Relaxed surfaces of Zn8TlAl7As8S8 (R3m)

Miller indices refer to the conventional cell with roughly a = 7.9 Å, c = 38.4 Å. A slab's termination, or an adsorbate's site, needn't be the most stable one. Unless it was free, the lattice is the bulk crystal's, which may come from another functional.

A (11-20) slab (21 Al, 24 As, 24 S, 3 Tl and 24 Zn atoms), relaxed in r2SCAN with the first 32 atoms held:
96
Lattice="13.5846 0 0 -4.6183 12.9184 0 0 0 24.4576" pbc="T T F"
As 7.933 8.811 11.16
As 3.326 2.404 11.32
Zn -1.1 3.236 11.339
Zn 5.609 3.207 11.298
S -1.151 5.659 11.316
S 5.628 5.652 11.321
Al 1.035 6.441 11.317
Al 7.799 6.421 11.333
As 1.016 8.864 11.315
Zn -3.41 9.695 11.295
Zn 3.3 9.666 11.337
S -3.46 12.118 11.318
S 3.319 12.111 11.314
Al -1.274 12.9 11.317
Al 5.49 12.88 11.302
As 10.242 2.351 11.474
Zn 0.041 0.042 13.297
S 0.054 2.448 13.297
S 6.78 2.428 13.297
Al 2.211 3.219 13.297
Al 8.945 3.217 13.297
As 2.172 5.63 13.297
As 8.979 5.638 13.297
Zn 4.443 6.469 13.297
Zn 11.271 6.458 13.297
S 4.344 8.838 13.297
S -2.306 8.89 13.297
Al -0.119 9.67 13.297
Tl 6.829 9.726 13.297
As -0.123 12.097 13.297
As 6.687 12.296 13.297
Zn 2.169 12.917 13.297
As 10.235 2.365 6.743
As 7.652 9.023 7.022
As 3.137 2.518 7.074
As 0.914 8.974 7.085
S -1.132 5.641 7.453
S 5.613 5.659 7.451
S -3.489 12.124 7.456
S 3.342 12.128 7.46
Al 9.949 0.198 7.722
Al 3.064 0.261 7.827
Zn 12.209 3.315 7.75
Al 0.794 6.716 7.827
Al 7.518 6.771 7.78
Zn 5.219 3.362 7.9
Zn 2.983 9.85 7.911
Zn 9.74 9.841 7.883
Tl 9.243 3.146 9.117
Al 2.222 3.158 9.247
Al -0.07 9.622 9.229
Al 6.696 9.633 9.188
Zn 6.773 0.033 9.339
As 9.029 5.767 9.321
Zn -2.265 6.509 9.335
As -0.091 12.06 9.342
Zn 0.01 0.018 9.356
S 0.02 2.416 9.411
S 6.698 2.384 9.381
As 2.239 5.604 9.359
Zn 4.493 6.483 9.352
S -2.267 8.898 9.359
S 4.509 8.882 9.415
As 6.718 12.072 9.363
As 10.235 2.334 15.173
As 3.391 2.373 15.249
S 5.671 5.64 15.209
S -1.16 5.651 15.23
Zn 3.305 9.699 15.245
S -3.441 12.111 15.207
S 3.332 12.102 15.216
Zn -1.117 3.239 15.25
Zn 5.659 3.22 15.319
As 1.057 8.827 15.262
Zn -3.386 9.725 15.307
Al 1.058 6.384 15.371
Al 7.865 6.383 15.389
Al -1.23 12.849 15.377
Al 5.526 12.839 15.393
As 7.983 8.797 15.497
Zn 6.403 0.163 16.72
Zn 13.216 0.151 16.699
Zn 4.122 6.601 16.69
Zn 10.951 6.694 16.735
Al 1.936 3.477 16.772
Al 6.389 9.943 16.828
Al -0.349 9.967 16.796
Tl 8.916 3.545 17.052
S 4.456 8.884 17.139
S -0.002 2.426 17.154
S 6.621 2.376 17.241
S -2.268 8.937 17.217
As 2.044 5.736 17.511
As -0.283 12.205 17.531
As 6.518 12.212 17.525
As 8.83 6.046 17.643

A (11-20) slab (21 Al, 24 As, 24 S, 3 Tl and 24 Zn atoms), relaxed in r2SCAN with the first 48 atoms held:
96
Lattice="13.5846 0 0 -4.6183 12.9184 0 0 0 26.3119" pbc="T T F"
As 7.933 8.811 11.019
As 3.326 2.404 11.178
Zn -1.1 3.236 11.198
Zn 5.609 3.207 11.156
S -1.151 5.659 11.175
S 5.628 5.652 11.179
Al 1.035 6.441 11.176
Al 7.799 6.421 11.191
As 1.016 8.864 11.173
Zn -3.41 9.695 11.154
Zn 3.3 9.666 11.195
S -3.46 12.118 11.177
S 3.319 12.111 11.172
Al -1.274 12.9 11.176
Al 5.49 12.88 11.16
As 10.242 2.351 11.333
Zn 0.041 0.042 13.156
S 0.054 2.448 13.156
S 6.78 2.428 13.156
Al 2.211 3.219 13.156
Al 8.945 3.217 13.156
As 2.172 5.63 13.156
As 8.979 5.638 13.156
Zn 4.443 6.469 13.156
Zn 11.271 6.458 13.156
S 4.344 8.838 13.156
S -2.306 8.89 13.156
Al -0.119 9.67 13.156
Tl 6.829 9.726 13.156
As -0.123 12.097 13.156
As 6.687 12.296 13.156
Zn 2.169 12.917 13.156
As 10.242 2.351 14.979
As 3.326 2.404 15.134
Zn -1.1 3.236 15.114
S -1.151 5.659 15.137
S 5.628 5.652 15.133
Al 1.035 6.441 15.136
Al 7.799 6.421 15.121
As 1.016 8.864 15.139
Zn 3.3 9.666 15.117
S -3.46 12.118 15.135
S 3.319 12.111 15.14
Al -1.274 12.9 15.136
Zn 5.609 3.207 15.156
Zn -3.41 9.695 15.158
Al 5.49 12.88 15.152
As 7.933 8.811 15.293
As 3.151 2.602 6.99
As 7.574 8.891 6.982
S 5.624 5.632 7.406
S -3.585 12.172 7.354
Al 2.901 0.38 7.689
Zn 9.54 9.945 7.736
Zn 5.238 3.367 7.915
Al 7.558 6.659 7.865
Tl 10.193 2.104 8.344
Al 2.08 3.186 9.136
S -2.319 8.878 9.136
Al 6.547 9.667 9.095
As -0.102 12.135 9.078
As 6.541 12.128 9.136
Zn 4.449 6.563 9.229
Zn 13.405 0.089 9.261
S -0.075 2.438 9.27
S 6.877 2.48 9.286
As 8.972 5.323 9.262
As 2.225 5.604 9.312
S 4.422 8.897 9.304
Al -0.401 9.863 9.613
Zn 6.537 0.33 9.718
Zn 10.872 6.597 9.709
Zn 6.537 0.33 16.594
Zn 10.872 6.597 16.602
Al -0.401 9.863 16.699
S -0.075 2.438 17.042
S 6.877 2.48 17.026
As 8.972 5.323 17.049
As 2.225 5.604 17
S 4.422 8.897 17.008
Zn 13.405 0.089 17.051
Zn 4.449 6.563 17.083
Al 2.08 3.186 17.176
S -2.319 8.878 17.176
Al 6.547 9.667 17.217
As -0.102 12.135 17.233
As 6.541 12.128 17.176
Tl 10.193 2.104 17.968
Zn 5.238 3.367 18.397
Al 7.558 6.659 18.447
Al 2.901 0.38 18.623
Zn 9.54 9.945 18.576
S 5.624 5.632 18.906
S -3.585 12.172 18.957
As 3.151 2.602 19.322
As 7.574 8.891 19.33

A (01-18) slab (21 Al, 24 As, 24 S, 3 Tl and 24 Zn atoms), relaxed in r2SCAN with the first 32 atoms held:
96
Lattice="7.9207 0 0 0 22.3211 0 0 0 24.4285" pbc="T T F"
Al 0 11.006 11.148
As 1.983 12.399 11.148
As 5.938 12.399 11.148
Al 0 22.133 11.131
As 1.823 1.37 11.176
As 6.097 1.37 11.176
Zn 3.96 5.454 11.189
S 1.979 6.865 11.211
S 5.942 6.865 11.211
Al 3.96 11.018 11.166
Zn 0 16.579 11.177
Zn 3.96 16.614 11.189
S 1.977 18.018 11.197
S 5.944 18.018 11.197
Zn 0 5.467 11.251
Tl 3.96 22.261 11.283
Al 1.98 8.195 13.113
Al 5.94 8.195 13.113
As 0 9.598 13.125
As 3.96 9.591 13.111
Zn 1.961 13.796 13.124
Zn 5.96 13.796 13.124
S 0 15.127 13.052
Al 1.965 19.344 13.081
Al 5.956 19.344 13.081
As 0 20.759 13.125
Zn 1.958 2.687 13.195
Zn 5.962 2.687 13.195
S 0 4.085 13.22
S 3.96 4.053 13.177
S 3.96 15.202 13.166
As 3.96 20.658 13.297
As 2.143 7.351 6.867
As 5.778 7.351 6.867
As 1.97 18.216 6.895
As 5.951 18.216 6.895
S 1.991 1.244 7.347
S 5.929 1.244 7.347
S 1.98 12.401 7.315
S 5.941 12.401 7.315
Tl 0 6.007 7.43
Al 3.96 6.017 7.599
Al 0 17.045 7.563
Al 3.96 17.071 7.58
Zn 3.96 0.145 7.857
Zn 0 0.213 7.87
Zn 0 11.355 7.855
Zn 3.96 11.359 7.852
Al 1.974 2.701 9.134
Al 5.947 2.701 9.134
As 3.96 4.117 9.129
Zn 2.009 8.194 9.144
Zn 5.912 8.194 9.144
As 0 15.216 9.135
Zn 1.987 19.28 9.072
Zn 5.934 19.28 9.072
As 0 4.076 9.231
Al 1.982 13.816 9.152
Al 5.939 13.816 9.152
As 3.96 15.23 9.16
S 3.96 20.632 9.17
S 0 9.589 9.317
S 3.96 9.624 9.343
S 0 20.739 9.294
S 1.981 12.365 15.044
S 5.94 12.365 15.044
S 1.979 1.227 15.084
S 5.941 1.227 15.084
Al 3.96 5.374 15.15
As 1.985 6.795 15.115
As 5.935 6.795 15.115
Zn 3.96 10.943 15.127
Zn 0 10.953 15.145
Al 3.96 16.472 15.138
As 2.111 18.036 15.145
As 5.81 18.036 15.145
Zn 0 22.118 15.149
Al 0 5.394 15.182
Zn 3.96 22.146 15.234
Tl 0 16.531 15.488
Al 1.977 2.92 16.562
Al 5.943 2.92 16.562
Zn 1.983 8.703 16.609
Zn 5.937 8.703 16.609
Al 1.99 13.945 16.628
Al 5.931 13.945 16.628
Zn 2.021 19.919 16.662
Zn 5.9 19.919 16.662
S 0 9.777 17.126
S 3.96 9.791 17.123
S 0 20.955 17.134
As 3.96 4.049 17.242
As 3.96 15.166 17.231
S 3.96 21.035 17.247
As 0 4.047 17.262
As 0 14.843 17.609

A (01-15) slab (28 Al, 32 As, 32 S, 4 Tl and 32 Zn atoms), relaxed in r2SCAN with the first 48 atoms held:
128
Lattice="15.8414 0 0 3.9604 17.1561 0 0 0 24.6291" pbc="T T F"
S 3.96 0.697 10.556
S 11.881 0.697 10.556
S 7.921 0.796 10.65
S 15.841 0.796 10.65
S 5.942 9.389 10.657
S 9.9 9.389 10.657
S 13.862 9.389 10.657
S 17.82 9.389 10.657
Zn 5.96 16.573 10.931
Zn 9.881 16.573 10.931
Zn 13.881 16.573 10.931
Zn 17.802 16.573 10.931
Zn 3.96 8.01 10.959
Zn 7.921 8.037 11.017
Zn 11.881 8.01 10.959
Zn 15.841 8.037 11.017
As 1.823 4.032 11.882
As 6.097 4.032 11.882
As 9.744 4.032 11.882
As 14.018 4.032 11.882
As 3.96 12.478 11.882
As 7.921 12.488 11.894
As 11.881 12.478 11.882
As 15.841 12.488 11.894
Al 7.921 2.505 12.196
Al 15.841 2.505 12.196
Al 5.94 11.119 12.204
Al 9.901 11.119 12.204
Al 13.861 11.119 12.204
Al 17.822 11.119 12.204
Tl 3.96 2.664 12.315
Tl 11.881 2.664 12.315
S 3.96 7.102 13.216
S 11.881 7.102 13.216
S 5.937 15.671 13.203
S 9.904 15.671 13.203
S 13.858 15.671 13.203
S 17.825 15.671 13.203
S 7.921 7.143 13.25
S 15.841 7.143 13.25
Zn 1.958 5.776 13.546
Zn 5.962 5.776 13.546
Zn 9.879 5.776 13.546
Zn 13.883 5.776 13.546
Zn 3.96 14.265 13.513
Zn 7.921 14.302 13.516
Zn 11.881 14.265 13.513
Zn 15.841 14.302 13.516
Tl 1.962 7.884 7.489
S 3.979 11.708 8.14
S 11.889 11.698 8.128
S 1.983 3.176 8.207
S 5.938 3.173 8.196
S 9.916 3.191 8.203
S 13.858 3.189 8.198
S 7.918 11.72 8.153
S 15.823 11.724 8.153
Zn 3.965 2.26 8.9
Zn 7.939 2.321 8.906
Zn 11.882 2.269 8.901
Zn 15.831 2.309 8.9
Zn 13.853 10.841 8.861
Zn 5.953 10.854 8.863
Zn 9.905 10.878 8.878
Zn 17.82 10.93 8.866
As 5.927 14.957 9.128
As 13.848 14.956 9.127
As 3.936 6.348 9.221
As 11.888 6.427 9.154
As 15.86 6.395 9.233
As 7.935 6.379 9.272
As 17.831 14.792 9.333
As 9.916 14.755 9.386
Al 1.964 5.02 9.624
Al 5.962 5.05 9.564
Al 9.95 5.078 9.584
Al 13.825 5.084 9.56
Al 11.983 13.531 9.592
Al 4.041 13.562 9.599
Al 7.825 13.569 9.598
Al 15.758 13.587 9.604
As 7.917 1.54 14.391
As 15.842 1.401 14.475
As 9.905 10.113 14.453
As 13.857 10.108 14.452
As 5.943 10.16 14.479
As 17.817 10.163 14.477
As 3.992 1.401 14.68
As 11.845 1.404 14.681
Al 3.959 8.802 14.829
Al 11.881 8.77 14.826
Al 6.049 0.082 14.916
Al 9.789 0.082 14.912
Al 7.918 8.813 14.864
Al 15.843 8.813 14.867
Al 2.002 0.02 14.973
Al 13.836 0.024 14.971
Zn 15.834 3.502 15.502
Zn 7.924 3.589 15.492
Zn 10.075 12.233 15.465
Zn 13.684 12.23 15.46
Zn 5.863 12.303 15.503
Zn 17.894 12.308 15.504
Zn 3.966 3.513 15.644
Zn 11.873 3.517 15.645
S 1.977 4.774 15.817
S 5.935 4.807 15.836
S 9.904 4.807 15.843
S 13.861 4.778 15.829
S 8.004 13.375 15.789
S 15.754 13.374 15.79
S 3.959 13.53 15.787
S 11.881 13.514 15.776
Al 1.977 6.808 16.809
Al 5.943 6.841 16.821
Al 9.899 6.839 16.831
Al 13.86 6.816 16.812
Al 8.37 15.391 16.834
Al 15.389 15.393 16.832
As 15.844 8.035 17.243
As 3.949 8.05 17.217
As 11.888 8.054 17.231
As 10.474 16.554 17.218
As 13.287 16.558 17.218
As 7.919 8.066 17.254
As 6.425 16.677 17.318
As 17.339 16.672 17.315
Tl 3.962 15.373 18.096

A (01-15) slab (28 Al, 32 As, 32 S, 4 Tl and 32 Zn atoms), relaxed in r2SCAN with the first 48 atoms held:
128
Lattice="15.8414 0 0 3.9604 17.1561 0 0 0 24.6291" pbc="T T F"
S 3.96 0.697 10.556
S 11.881 0.697 10.556
S 7.921 0.796 10.65
S 15.841 0.796 10.65
S 5.942 9.389 10.657
S 9.9 9.389 10.657
S 13.862 9.389 10.657
S 17.82 9.389 10.657
Zn 5.96 16.573 10.931
Zn 9.881 16.573 10.931
Zn 13.881 16.573 10.931
Zn 17.802 16.573 10.931
Zn 3.96 8.01 10.959
Zn 7.921 8.037 11.017
Zn 11.881 8.01 10.959
Zn 15.841 8.037 11.017
As 1.823 4.032 11.882
As 6.097 4.032 11.882
As 9.744 4.032 11.882
As 14.018 4.032 11.882
As 3.96 12.478 11.882
As 7.921 12.488 11.894
As 11.881 12.478 11.882
As 15.841 12.488 11.894
Al 7.921 2.505 12.196
Al 15.841 2.505 12.196
Al 5.94 11.119 12.204
Al 9.901 11.119 12.204
Al 13.861 11.119 12.204
Al 17.822 11.119 12.204
Tl 3.96 2.664 12.315
Tl 11.881 2.664 12.315
S 3.96 7.102 13.216
S 11.881 7.102 13.216
S 5.937 15.671 13.203
S 9.904 15.671 13.203
S 13.858 15.671 13.203
S 17.825 15.671 13.203
S 7.921 7.143 13.25
S 15.841 7.143 13.25
Zn 1.958 5.776 13.546
Zn 5.962 5.776 13.546
Zn 9.879 5.776 13.546
Zn 13.883 5.776 13.546
Zn 3.96 14.265 13.513
Zn 7.921 14.302 13.516
Zn 11.881 14.265 13.513
Zn 15.841 14.302 13.516
Tl 1.968 7.87 7.488
S 3.979 11.701 8.136
S 7.921 11.716 8.147
S 11.886 11.689 8.122
S 15.827 11.714 8.149
S 1.983 3.175 8.207
S 5.938 3.177 8.197
S 9.914 3.194 8.205
S 13.857 3.187 8.198
Zn 3.966 2.262 8.901
Zn 7.937 2.323 8.906
Zn 11.879 2.273 8.903
Zn 15.83 2.308 8.9
Zn 5.956 10.85 8.862
Zn 13.852 10.836 8.858
Zn 9.903 10.861 8.871
Zn 17.823 10.916 8.864
As 3.936 6.345 9.224
As 11.887 6.425 9.156
As 15.861 6.393 9.233
As 5.931 14.932 9.156
As 13.848 14.92 9.166
As 7.933 6.396 9.254
As 9.915 14.78 9.348
As 17.834 14.803 9.315
Al 1.963 5.017 9.625
Al 5.971 5.056 9.565
Al 9.94 5.085 9.586
Al 13.824 5.082 9.56
Al 4.027 13.549 9.598
Al 11.952 13.517 9.588
Al 7.85 13.56 9.598
Al 15.782 13.569 9.601
As 7.916 1.542 14.389
As 15.843 1.399 14.472
As 9.905 10.114 14.452
As 13.858 10.111 14.451
As 5.943 10.165 14.48
As 17.817 10.167 14.478
As 3.988 1.397 14.677
As 11.851 1.4 14.677
Al 3.96 8.806 14.827
Al 11.881 8.772 14.824
Al 6.048 0.085 14.916
Al 9.79 0.089 14.91
Al 7.918 8.815 14.864
Al 15.845 8.815 14.866
Al 1.999 0.012 14.987
Al 13.841 0.017 14.984
Zn 15.835 3.496 15.504
Zn 7.925 3.591 15.491
Zn 10.07 12.236 15.464
Zn 13.691 12.235 15.459
Zn 5.863 12.312 15.504
Zn 17.897 12.316 15.503
Zn 3.967 3.508 15.644
Zn 11.874 3.512 15.646
S 1.978 4.774 15.815
S 5.935 4.806 15.836
S 9.906 4.808 15.843
S 13.862 4.777 15.826
S 8.007 13.378 15.785
S 15.754 13.379 15.786
S 3.96 13.539 15.785
S 11.881 13.512 15.773
Al 1.978 6.808 16.806
Al 5.943 6.841 16.819
Al 9.901 6.841 16.828
Al 13.86 6.814 16.81
Al 8.354 15.402 16.837
Al 15.403 15.406 16.834
As 15.844 8.035 17.241
As 3.949 8.052 17.215
As 11.89 8.055 17.229
As 10.484 16.549 17.216
As 13.278 16.559 17.214
As 7.919 8.066 17.252
As 6.389 16.643 17.319
As 17.374 16.64 17.314
Tl 3.96 15.244 18.229

A (10-11) slab (14 Al, 16 As, 16 S, 2 Tl and 16 Zn atoms), relaxed in r2SCAN with the first 24 atoms held:
64
Lattice="7.9207 0 0 -3.9604 12.9945 0 0 0 26.6581" pbc="T T F"
As 1.983 4.081 11.031
As 5.938 4.081 11.031
As 3.96 10.593 11.027
As 0 10.707 11.191
Al 0 3.496 12.296
Al 3.96 3.518 12.292
Al -1.996 9.959 12.293
Al 1.996 9.959 12.293
S 0 1.211 12.706
S 3.96 1.264 12.695
S -1.984 7.693 12.705
S 1.984 7.693 12.705
Zn 2.002 0.653 13.953
Zn 5.919 0.653 13.953
Zn 0 7.095 13.975
Zn 3.96 7.07 14.002
As -1.823 11.263 14.3
As 1.823 11.263 14.3
As 0 4.7 14.403
As 3.96 4.684 14.403
Tl 3.96 10.76 15.643
Al 1.98 4.1 15.672
Al 5.94 4.1 15.672
Al 0 10.568 15.695
As -2.176 9.92 7.135
As 2.176 9.92 7.135
As 0 3.208 7.352
As 3.96 3.288 7.375
Zn -2.165 11.978 8.125
Zn 2.165 11.978 8.125
Zn 0 5.289 8.268
Zn 3.96 5.384 8.274
Tl 0 9.725 8.682
Al 1.976 2.952 8.81
Al 5.944 2.952 8.81
Al 3.96 9.484 8.775
S 1.977 0.687 9.53
S 5.944 0.687 9.53
S 0 7.097 9.506
S 3.96 7.22 9.519
Zn 3.96 0.054 10.748
Zn -1.947 6.481 10.734
Zn 1.947 6.481 10.734
Zn 3.96 12.991 10.764
S 1.966 1.807 16.006
S 5.955 1.807 16.006
S 3.96 8.156 16.034
S 0 8.295 15.999
Zn 0 1.34 17.435
Zn 3.96 1.276 17.36
Zn -2.003 7.755 17.367
Zn 2.003 7.755 17.367
As 1.978 5.335 17.793
As 5.943 5.335 17.793
As 0 11.842 17.776
As 3.96 11.969 18.066
Al 0 4.245 18.611
Al 3.96 4.215 18.579
Al -1.975 10.732 18.622
Al 1.975 10.732 18.622
S 3.96 2.257 19.388
S -1.975 8.76 19.386
S 1.975 8.76 19.386
S 0 2.316 19.47
